Relaxed structures from a DFT study of MoOCl4 adsorbed on W(110), with half a layer of O in threefold hollows (2×1)

They can include metastable forms and reference structures, such as a clean host or a free molecule. Learned potentials proposed many of the starting structures, and made any amorphous part.

A slab (Cl4MoO9W64), relaxed in r2SCAN+rVV10 with the first 32 atoms held:
78
Lattice="10.9511 0 0 -3.6504 10.3248 0 0 0 29" pbc="T T F"
W 0.913 1.291 5
W 3.65 1.291 5
W 6.388 1.291 5
W 9.126 1.291 5
W 0 3.872 5
W 2.738 3.872 5
W 5.476 3.872 5
W 8.213 3.872 5
W -0.913 6.453 5
W 1.825 6.453 5
W 4.563 6.453 5
W 7.301 6.453 5
W -1.825 9.034 5
W 0.913 9.034 5
W 3.65 9.034 5
W 6.388 9.034 5
W 0 0 7.235
W 2.738 0 7.235
W 5.476 0 7.235
W 8.213 0 7.235
W -0.913 2.581 7.235
W 1.825 2.581 7.235
W 4.563 2.581 7.235
W 7.301 2.581 7.235
W -1.825 5.162 7.235
W 0.913 5.162 7.235
W 3.65 5.162 7.235
W 6.388 5.162 7.235
W -2.738 7.744 7.235
W 0 7.744 7.235
W 2.738 7.744 7.235
W 5.476 7.744 7.235
W 3.633 1.302 9.442
W 0.892 1.312 9.505
W 6.375 1.293 9.494
W 9.11 1.307 9.479
W -0.005 3.894 9.502
W 2.726 3.886 9.454
W 5.474 3.872 9.492
W 8.197 3.863 9.475
W -0.918 6.476 9.505
W 1.809 6.472 9.454
W 4.555 6.458 9.492
W 7.293 6.459 9.484
W 0.89 9.049 9.454
W 3.639 9.043 9.494
W 6.371 9.044 9.454
W -1.839 9.053 9.487
W 5.36 0.091 11.647
W 4.479 2.676 11.646
W 3.566 5.266 11.647
W 10.856 0.039 11.667
W 1.857 2.558 11.697
W 9.961 2.642 11.747
W 0.93 5.129 11.712
W 6.386 5.146 11.745
W 9.058 5.179 11.681
W -0.007 7.701 11.71
W 2.616 7.818 11.668
W 5.433 7.752 11.686
W 8.057 7.844 11.707
W -0.908 10.287 11.694
W 4.554 10.296 11.707
W 7.311 2.567 11.767
O 1.318 0.903 12.832
O -1.366 8.694 12.842
O 4.032 8.661 12.849
O 6.768 0.845 12.856
O 0.545 3.492 12.881
O 5.867 3.483 12.882
O 4.987 6.113 12.853
O -0.436 6.075 12.954
O 7.878 6.224 13.017
Cl 8.771 2.722 13.925
Mo 9.058 5.27 14.468
Cl -1.755 7.341 15.431
Cl -0.147 4.523 15.685
Cl 7.21 4.787 15.675

A slab (Cl4MoO9W64), relaxed in r2SCAN+rVV10 with the first 32 atoms held:
78
Lattice="10.9511 0 0 -3.6504 10.3248 0 0 0 29" pbc="T T F"
W 0.913 1.291 5
W 3.65 1.291 5
W 6.388 1.291 5
W 9.126 1.291 5
W 0 3.872 5
W 2.738 3.872 5
W 5.476 3.872 5
W 8.213 3.872 5
W -0.913 6.453 5
W 1.825 6.453 5
W 4.563 6.453 5
W 7.301 6.453 5
W -1.825 9.034 5
W 0.913 9.034 5
W 3.65 9.034 5
W 6.388 9.034 5
W 0 0 7.235
W 2.738 0 7.235
W 5.476 0 7.235
W 8.213 0 7.235
W -0.913 2.581 7.235
W 1.825 2.581 7.235
W 4.563 2.581 7.235
W 7.301 2.581 7.235
W -1.825 5.162 7.235
W 0.913 5.162 7.235
W 3.65 5.162 7.235
W 6.388 5.162 7.235
W -2.738 7.744 7.235
W 0 7.744 7.235
W 2.738 7.744 7.235
W 5.476 7.744 7.235
W 9.104 1.312 9.443
W 6.375 9.054 9.441
W 0.904 1.287 9.475
W 3.621 1.312 9.501
W 6.358 1.312 9.48
W 0.003 3.867 9.498
W 2.733 3.865 9.508
W 5.458 3.893 9.51
W 8.201 3.883 9.464
W -0.924 6.466 9.473
W 1.822 6.467 9.481
W 4.556 6.492 9.486
W 7.302 6.464 9.452
W -1.82 9.031 9.491
W 0.917 9.037 9.453
W 3.648 9.062 9.478
W 5.397 0.074 11.643
W 10.864 0.083 11.611
W 9.98 2.612 11.645
W 0.946 5.123 11.637
W 8.116 7.78 11.639
W 7.279 2.578 11.716
W 6.362 5.192 11.654
W 9.059 5.202 11.701
W 3.59 5.283 11.723
W 0.024 7.682 11.702
W 5.492 7.753 11.675
W -0.886 10.216 11.685
W 4.567 10.313 11.676
W 1.758 2.514 11.849
W 4.459 2.652 11.809
W 2.641 7.831 11.758
O 1.379 0.7 12.85
O -0.433 6.053 12.841
O -1.398 8.578 12.819
O 6.819 0.898 12.851
O 5.948 3.542 12.871
O 8.659 3.54 12.86
O 5.081 6.161 12.858
O 4.203 8.758 12.866
O 3.175 2.661 13.394
Cl 0.28 2.975 13.854
Cl 2.396 6.928 14.027
Mo 2.415 4.338 14.051
Cl 4.395 4.596 15.184
Cl 1.249 4.925 15.973

A slab (Cl4MoO9W64), relaxed in r2SCAN+rVV10 with the first 32 atoms held:
78
Lattice="10.9511 0 0 -3.6504 10.3248 0 0 0 29" pbc="T T F"
W 0.913 1.291 5
W 3.65 1.291 5
W 6.388 1.291 5
W 9.126 1.291 5
W 0 3.872 5
W 2.738 3.872 5
W 5.476 3.872 5
W 8.213 3.872 5
W -0.913 6.453 5
W 1.825 6.453 5
W 4.563 6.453 5
W 7.301 6.453 5
W -1.825 9.034 5
W 0.913 9.034 5
W 3.65 9.034 5
W 6.388 9.034 5
W 0 0 7.235
W 2.738 0 7.235
W 5.476 0 7.235
W 8.213 0 7.235
W -0.913 2.581 7.235
W 1.825 2.581 7.235
W 4.563 2.581 7.235
W 7.301 2.581 7.235
W -1.825 5.162 7.235
W 0.913 5.162 7.235
W 3.65 5.162 7.235
W 6.388 5.162 7.235
W -2.738 7.744 7.235
W 0 7.744 7.235
W 2.738 7.744 7.235
W 5.476 7.744 7.235
W 9.109 1.303 9.442
W 0.899 1.293 9.493
W 3.635 1.306 9.479
W 6.368 1.312 9.506
W -0.001 3.872 9.492
W 2.722 3.863 9.475
W 5.471 3.894 9.502
W 8.201 3.886 9.453
W -0.921 6.458 9.492
W 1.818 6.459 9.484
W 4.558 6.476 9.505
W 7.285 6.472 9.454
W -1.837 9.043 9.494
W 0.896 9.044 9.454
W 6.365 9.049 9.454
W 3.636 9.053 9.487
W 10.836 0.091 11.647
W 9.955 2.677 11.646
W 9.042 5.266 11.647
W 5.381 0.039 11.667
W 4.486 2.641 11.747
W 7.333 2.558 11.697
W 0.911 5.147 11.745
W 6.406 5.129 11.712
W 3.582 5.179 11.681
W 5.469 7.701 11.71
W -0.042 7.752 11.687
W 2.582 7.843 11.707
W 8.092 7.818 11.668
W -0.921 10.296 11.707
W 4.568 10.287 11.694
W 1.835 2.567 11.766
O 6.794 0.903 12.832
O -1.443 8.661 12.849
O 4.11 8.694 12.842
O 1.293 0.845 12.856
O 0.392 3.484 12.882
O 6.02 3.492 12.881
O -0.489 6.113 12.854
O 5.038 6.076 12.954
O 2.405 6.223 13.018
Cl 3.293 2.726 13.924
Mo 3.585 5.272 14.469
Cl 3.735 7.341 15.432
Cl 5.336 4.522 15.677
Cl 1.739 4.794 15.679

A slab (Cl4MoO9W64), relaxed in r2SCAN+rVV10 with the first 32 atoms held:
78
Lattice="10.9511 0 0 -3.6504 10.3248 0 0 0 29" pbc="T T F"
W 0.913 1.291 5
W 3.65 1.291 5
W 6.388 1.291 5
W 9.126 1.291 5
W 0 3.872 5
W 2.738 3.872 5
W 5.476 3.872 5
W 8.213 3.872 5
W -0.913 6.453 5
W 1.825 6.453 5
W 4.563 6.453 5
W 7.301 6.453 5
W -1.825 9.034 5
W 0.913 9.034 5
W 3.65 9.034 5
W 6.388 9.034 5
W 0 0 7.235
W 2.738 0 7.235
W 5.476 0 7.235
W 8.213 0 7.235
W -0.913 2.581 7.235
W 1.825 2.581 7.235
W 4.563 2.581 7.235
W 7.301 2.581 7.235
W -1.825 5.162 7.235
W 0.913 5.162 7.235
W 3.65 5.162 7.235
W 6.388 5.162 7.235
W -2.738 7.744 7.235
W 0 7.744 7.235
W 2.738 7.744 7.235
W 5.476 7.744 7.235
W 8.198 3.878 9.435
W 7.283 6.463 9.446
W 6.368 9.049 9.445
W 0.9 1.298 9.479
W 3.638 1.296 9.461
W 6.388 1.303 9.497
W 9.115 1.306 9.458
W -0.014 3.877 9.494
W 2.718 3.886 9.491
W 5.459 3.885 9.514
W -0.929 6.462 9.473
W 1.813 6.467 9.48
W 4.548 6.47 9.502
W -1.833 9.042 9.486
W 0.909 9.047 9.48
W 3.635 9.043 9.525
W 10.85 0.1 11.63
W 9.02 5.249 11.633
W 8.106 7.847 11.644
W 2.705 0.006 11.687
W 5.361 0.113 11.719
W 7.346 2.549 11.697
W 1.817 2.576 11.724
W 4.511 2.57 11.687
W 9.97 2.715 11.664
W 6.396 5.123 11.69
W 0.861 5.186 11.737
W 5.501 7.699 11.684
W -0.023 7.754 11.717
W 2.67 7.757 11.739
W 4.586 10.286 11.709
W 3.483 5.243 11.784
O 1.331 0.893 12.85
O 5.96 3.467 12.838
O -0.599 6.118 12.84
O -1.46 8.691 12.828
O 6.889 0.923 12.876
O 5.077 6.074 12.867
O 4.173 8.645 12.86
O 0.446 3.509 12.983
O 3.316 3.478 13.025
Cl 1.44 8.689 13.672
Mo 1.999 4.555 14.212
Cl 1.982 2.58 15.406
Cl 0.392 5.589 15.401
Cl 3.618 5.58 15.388

A slab (O8W64), relaxed in r2SCAN+rVV10 with the first 32 atoms held:
72
Lattice="10.9511 0 0 -3.6504 10.3248 0 0 0 25" pbc="T T F"
W 0.913 1.291 5
W 3.65 1.291 5
W 6.388 1.291 5
W 9.126 1.291 5
W 0 3.872 5
W 2.738 3.872 5
W 5.476 3.872 5
W 8.213 3.872 5
W -0.913 6.453 5
W 1.825 6.453 5
W 4.563 6.453 5
W 7.301 6.453 5
W -1.825 9.034 5
W 0.913 9.034 5
W 3.65 9.034 5
W 6.388 9.034 5
W 0 0 7.235
W 2.738 0 7.235
W 5.476 0 7.235
W 8.213 0 7.235
W -0.913 2.581 7.235
W 1.825 2.581 7.235
W 4.563 2.581 7.235
W 7.301 2.581 7.235
W -1.825 5.162 7.235
W 0.913 5.162 7.235
W 3.65 5.162 7.235
W 6.388 5.162 7.235
W -2.738 7.744 7.235
W 0 7.744 7.235
W 2.738 7.744 7.235
W 5.476 7.744 7.235
W 0.913 1.293 9.48
W 3.632 1.307 9.467
W 6.371 1.298 9.49
W 9.106 1.289 9.464
W -0.015 3.886 9.488
W 2.72 3.883 9.45
W 5.465 3.878 9.498
W 8.197 3.882 9.478
W -0.935 6.476 9.492
W 1.804 6.466 9.476
W 4.553 6.466 9.498
W 7.29 6.461 9.467
W -1.833 9.044 9.506
W 3.636 9.041 9.5
W 6.375 9.043 9.464
W 0.89 9.051 9.462
W 9.991 2.595 11.605
W 0.923 5.133 11.639
W 5.382 0.099 11.653
W 10.864 0.093 11.672
W 1.796 2.59 11.693
W 7.298 2.567 11.731
W 4.472 2.689 11.659
W 3.538 5.238 11.675
W 6.348 5.181 11.688
W 9.037 5.204 11.726
W 0.01 7.733 11.71
W 5.49 7.731 11.721
W 8.123 7.786 11.669
W 2.644 7.856 11.674
W -0.892 10.313 11.721
W 4.576 10.297 11.716
O 6.834 0.891 12.867
O 1.336 0.951 12.863
O 5.905 3.532 12.856
O 8.783 3.499 12.894
O -0.394 6.061 12.855
O 4.952 6.092 12.863
O -1.419 8.65 12.852
O 4.072 8.652 12.87

A slab (Cl4MoO9W64), relaxed in rev-vdW-DF2 with the first 32 atoms held:
78
Lattice="10.9873 0 0 -3.6624 10.3589 0 0 0 29.0957" pbc="T T F"
W 0.916 1.295 5.017
W 3.662 1.295 5.017
W 6.409 1.295 5.017
W 9.156 1.295 5.017
W 0 3.885 5.017
W 2.747 3.885 5.017
W 5.494 3.885 5.017
W 8.24 3.885 5.017
W -0.916 6.474 5.017
W 1.831 6.474 5.017
W 4.578 6.474 5.017
W 7.325 6.474 5.017
W -1.831 9.064 5.017
W 0.916 9.064 5.017
W 3.662 9.064 5.017
W 6.409 9.064 5.017
W 0 0 7.259
W 2.747 0 7.259
W 5.494 0 7.259
W 8.24 0 7.259
W -0.916 2.59 7.259
W 1.831 2.59 7.259
W 4.578 2.59 7.259
W 7.325 2.59 7.259
W -1.831 5.179 7.259
W 0.916 5.179 7.259
W 3.662 5.179 7.259
W 6.409 5.179 7.259
W -2.747 7.77 7.259
W 0 7.77 7.259
W 2.747 7.77 7.259
W 5.494 7.77 7.259
W 0.906 1.292 9.507
W 3.631 1.318 9.532
W 6.378 1.317 9.511
W 9.132 1.317 9.473
W 0.003 3.879 9.524
W 2.742 3.876 9.536
W 5.477 3.904 9.538
W 8.229 3.897 9.495
W -0.929 6.488 9.503
W 1.826 6.492 9.508
W 4.571 6.513 9.513
W 7.324 6.487 9.482
W -1.827 9.061 9.521
W 0.92 9.068 9.485
W 3.659 9.09 9.509
W 6.395 9.086 9.472
W 10.897 0.091 11.65
W 5.412 0.083 11.682
W 10.015 2.623 11.679
W 0.943 5.144 11.662
W 6.376 5.209 11.69
W 9.079 5.224 11.738
W 3.593 5.3 11.743
W 0.018 7.707 11.735
W 5.503 7.78 11.71
W 8.137 7.808 11.677
W -0.896 10.257 11.72
W 4.579 10.35 11.711
W 7.299 2.591 11.75
W 2.644 7.857 11.803
W 1.767 2.533 11.894
W 4.471 2.666 11.85
O 1.379 0.71 12.901
O 6.847 0.902 12.899
O 5.971 3.555 12.92
O 8.693 3.551 12.905
O -0.434 6.071 12.884
O 5.094 6.181 12.899
O -1.403 8.61 12.864
O 4.215 8.787 12.913
O 3.189 2.672 13.447
Cl 0.291 3.005 13.9
Mo 2.438 4.367 14.099
Cl 2.38 6.959 14.087
Cl 4.419 4.621 15.234
Cl 1.274 4.937 16.035

A slab (Cl4MoO9W64), relaxed in vdW-DF2 with the first 32 atoms held:
78
Lattice="11.2424 0 0 -3.7475 10.5994 0 0 0 29.7714" pbc="T T F"
W 0.937 1.325 5.133
W 3.747 1.325 5.133
W 6.558 1.325 5.133
W 9.369 1.325 5.133
W 0 3.975 5.133
W 2.811 3.975 5.133
W 5.622 3.975 5.133
W 8.431 3.975 5.133
W -0.937 6.625 5.133
W 1.873 6.625 5.133
W 4.684 6.625 5.133
W 7.495 6.625 5.133
W -1.874 9.274 5.133
W 0.937 9.274 5.133
W 3.747 9.274 5.133
W 6.558 9.274 5.133
W 0 0 7.428
W 2.811 0 7.428
W 5.622 0 7.428
W 8.431 0 7.428
W -0.937 2.65 7.428
W 1.873 2.65 7.428
W 4.684 2.65 7.428
W 7.495 2.65 7.428
W -1.874 5.299 7.428
W 0.937 5.299 7.428
W 3.747 5.299 7.428
W 6.558 5.299 7.428
W -2.811 7.95 7.428
W 0 7.95 7.428
W 2.811 7.95 7.428
W 5.622 7.95 7.428
W 0.932 1.325 9.727
W 9.339 1.339 9.704
W 6.531 1.352 9.739
W 0.008 3.967 9.743
W 8.423 3.99 9.706
W -0.95 6.637 9.713
W 1.868 6.634 9.73
W 7.498 6.633 9.698
W 4.684 6.665 9.726
W -1.871 9.275 9.738
W 0.935 9.29 9.724
W 6.542 9.299 9.684
W 3.717 1.35 9.758
W 2.814 3.966 9.769
W 5.606 3.998 9.774
W 3.73 9.291 9.764
W 11.113 0.096 11.917
W 10.261 2.681 11.916
W 0.948 5.301 11.908
W 8.322 7.986 11.939
W 5.481 0.16 12.017
W 7.487 2.635 12.022
W 6.527 5.319 11.959
W 9.291 5.367 12.004
W 0.002 7.898 12.02
W 5.667 7.943 11.972
W 2.748 8.007 12.027
W -0.969 10.518 11.977
W 4.687 10.568 12.004
W 3.612 5.44 12.102
W 1.815 2.614 12.194
W 4.578 2.683 12.151
O -1.486 8.828 13.138
O 1.365 0.737 13.177
O 7.061 0.952 13.205
O 6.122 3.617 13.2
O 8.944 3.631 13.164
O -0.446 6.204 13.18
O 5.252 6.335 13.192
O 4.297 8.899 13.177
O 3.293 2.6 13.775
Cl 1.507 9.015 14.04
Cl 0.46 3.195 14.378
Mo 2.76 4.442 14.405
Cl 4.688 4.691 15.645
Cl 1.596 5.985 15.726

A slab (Cl4MoO9W64), relaxed in rev-vdW-DF2 with the first 32 atoms held:
78
Lattice="10.9873 0 0 -3.6624 10.3589 0 0 0 29.0957" pbc="T T F"
W 0.916 1.295 5.017
W 3.662 1.295 5.017
W 6.409 1.295 5.017
W 9.156 1.295 5.017
W 0 3.885 5.017
W 2.747 3.885 5.017
W 5.494 3.885 5.017
W 8.24 3.885 5.017
W -0.916 6.474 5.017
W 1.831 6.474 5.017
W 4.578 6.474 5.017
W 7.325 6.474 5.017
W -1.831 9.064 5.017
W 0.916 9.064 5.017
W 3.662 9.064 5.017
W 6.409 9.064 5.017
W 0 0 7.259
W 2.747 0 7.259
W 5.494 0 7.259
W 8.24 0 7.259
W -0.916 2.59 7.259
W 1.831 2.59 7.259
W 4.578 2.59 7.259
W 7.325 2.59 7.259
W -1.831 5.179 7.259
W 0.916 5.179 7.259
W 3.662 5.179 7.259
W 6.409 5.179 7.259
W -2.747 7.77 7.259
W 0 7.77 7.259
W 2.747 7.77 7.259
W 5.494 7.77 7.259
W 0.902 1.303 9.508
W 3.648 1.302 9.49
W 6.406 1.308 9.527
W 9.144 1.311 9.486
W -0.013 3.89 9.524
W 2.727 3.9 9.519
W 5.477 3.898 9.543
W 8.223 3.893 9.464
W -0.933 6.482 9.502
W 1.817 6.489 9.508
W 4.561 6.491 9.532
W 7.306 6.486 9.475
W -1.839 9.071 9.516
W 0.911 9.078 9.509
W 6.387 9.079 9.473
W 3.645 9.072 9.553
W 2.708 0.012 11.72
W 10.88 0.11 11.668
W 4.525 2.584 11.726
W 7.365 2.56 11.729
W 9.995 2.731 11.702
W 6.41 5.142 11.722
W 9.044 5.274 11.67
W 5.513 7.726 11.718
W 8.126 7.881 11.68
W 4.594 10.321 11.739
W 5.373 0.114 11.757
W 1.817 2.595 11.761
W 0.858 5.204 11.774
W 3.494 5.265 11.812
W -0.027 7.784 11.751
W 2.677 7.785 11.773
O 1.334 0.903 12.896
O 6.915 0.929 12.919
O 5.987 3.482 12.886
O -0.598 6.141 12.886
O 5.092 6.095 12.912
O -1.464 8.724 12.873
O 4.188 8.675 12.905
O 0.429 3.521 13.033
O 3.325 3.488 13.074
Cl 1.445 8.713 13.717
Mo 1.976 4.529 14.268
Cl 3.61 5.559 15.44
Cl 1.951 2.552 15.457
Cl 0.378 5.584 15.464

A slab (Cl4MoO9W64), relaxed in vdW-DF2 with the first 32 atoms held:
78
Lattice="11.2424 0 0 -3.7475 10.5994 0 0 0 29.7714" pbc="T T F"
W 0.937 1.325 5.133
W 3.747 1.325 5.133
W 6.558 1.325 5.133
W 9.369 1.325 5.133
W 0 3.975 5.133
W 2.811 3.975 5.133
W 5.622 3.975 5.133
W 8.431 3.975 5.133
W -0.937 6.625 5.133
W 1.873 6.625 5.133
W 4.684 6.625 5.133
W 7.495 6.625 5.133
W -1.874 9.274 5.133
W 0.937 9.274 5.133
W 3.747 9.274 5.133
W 6.558 9.274 5.133
W 0 0 7.428
W 2.811 0 7.428
W 5.622 0 7.428
W 8.431 0 7.428
W -0.937 2.65 7.428
W 1.873 2.65 7.428
W 4.684 2.65 7.428
W 7.495 2.65 7.428
W -1.874 5.299 7.428
W 0.937 5.299 7.428
W 3.747 5.299 7.428
W 6.558 5.299 7.428
W -2.811 7.95 7.428
W 0 7.95 7.428
W 2.811 7.95 7.428
W 5.622 7.95 7.428
W 0.925 1.33 9.727
W 3.735 1.33 9.709
W 9.357 1.344 9.708
W -0.012 3.98 9.749
W 2.792 3.991 9.742
W 8.415 3.984 9.685
W -0.949 6.633 9.73
W 1.859 6.64 9.728
W 7.477 6.637 9.697
W -1.879 9.281 9.738
W 0.935 9.289 9.735
W 6.536 9.29 9.692
W 6.554 1.34 9.757
W 5.604 3.989 9.772
W 4.668 6.646 9.758
W 3.733 9.283 9.78
W 11.122 0.108 11.934
W 9.246 5.391 11.947
W 2.789 -0.001 11.995
W 5.485 0.136 12.035
W 1.866 2.636 12.014
W 4.619 2.629 12.006
W 7.558 2.618 12.008
W 10.221 2.799 11.976
W 6.576 5.255 12.001
W 5.661 7.899 11.994
W -0.013 7.952 12.024
W 8.304 8.064 11.952
W 4.721 10.557 12.015
W 0.895 5.322 12.052
W 3.55 5.397 12.082
W 2.729 7.955 12.051
O -1.495 8.91 13.148
O 1.367 0.906 13.165
O 7.083 0.945 13.196
O 6.126 3.555 13.163
O 5.215 6.231 13.189
O -0.61 6.268 13.169
O 4.289 8.874 13.174
O 0.471 3.591 13.312
O 3.387 3.585 13.367
Cl 1.508 8.896 14.101
Mo 2.043 4.603 14.678
Cl 2.022 2.55 15.829
Cl 3.715 5.649 15.859
Cl 0.382 5.661 15.862

A slab (O8W64), relaxed in vdW-DF2 with the first 32 atoms held:
72
Lattice="11.2424 0 0 -3.7475 10.5994 0 0 0 29.7714" pbc="T T F"
W 0.937 1.325 5.133
W 3.747 1.325 5.133
W 6.558 1.325 5.133
W 9.369 1.325 5.133
W 0 3.975 5.133
W 2.811 3.975 5.133
W 5.622 3.975 5.133
W 8.431 3.975 5.133
W -0.937 6.625 5.133
W 1.873 6.625 5.133
W 4.684 6.625 5.133
W 7.495 6.625 5.133
W -1.874 9.274 5.133
W 0.937 9.274 5.133
W 3.747 9.274 5.133
W 6.558 9.274 5.133
W 0 0 7.428
W 2.811 0 7.428
W 5.622 0 7.428
W 8.431 0 7.428
W -0.937 2.65 7.428
W 1.873 2.65 7.428
W 4.684 2.65 7.428
W 7.495 2.65 7.428
W -1.874 5.299 7.428
W 0.937 5.299 7.428
W 3.747 5.299 7.428
W 6.558 5.299 7.428
W -2.811 7.95 7.428
W 0 7.95 7.428
W 2.811 7.95 7.428
W 5.622 7.95 7.428
W 0.936 1.327 9.733
W 3.728 1.342 9.718
W 6.543 1.334 9.744
W 9.347 1.322 9.712
W -0.013 3.99 9.74
W 2.791 3.988 9.7
W 8.414 3.989 9.73
W 1.85 6.641 9.73
W 7.481 6.635 9.716
W -0.962 6.651 9.746
W 0.913 9.293 9.711
W 6.546 9.286 9.721
W 5.611 3.981 9.752
W 4.675 6.639 9.753
W -1.881 9.284 9.764
W 3.733 9.281 9.754
W 10.263 2.658 11.904
W 0.958 5.252 11.946
W 5.512 0.111 11.963
W 11.141 0.117 11.987
W 7.497 2.632 12.04
W 1.843 2.664 12.005
W 4.573 2.771 11.966
W 6.523 5.317 11.995
W 3.612 5.381 11.988
W 9.244 5.362 12.032
W 0.024 7.934 12.019
W 5.648 7.934 12.033
W 8.329 7.986 11.988
W 2.699 8.082 11.983
W -0.899 10.583 12.03
W 4.711 10.57 12.028
O 7.018 0.911 13.191
O 1.399 0.97 13.191
O 6.059 3.618 13.179
O 9.045 3.592 13.219
O -0.389 6.206 13.173
O 5.084 6.246 13.187
O -1.461 8.87 13.176
O 4.187 8.876 13.196
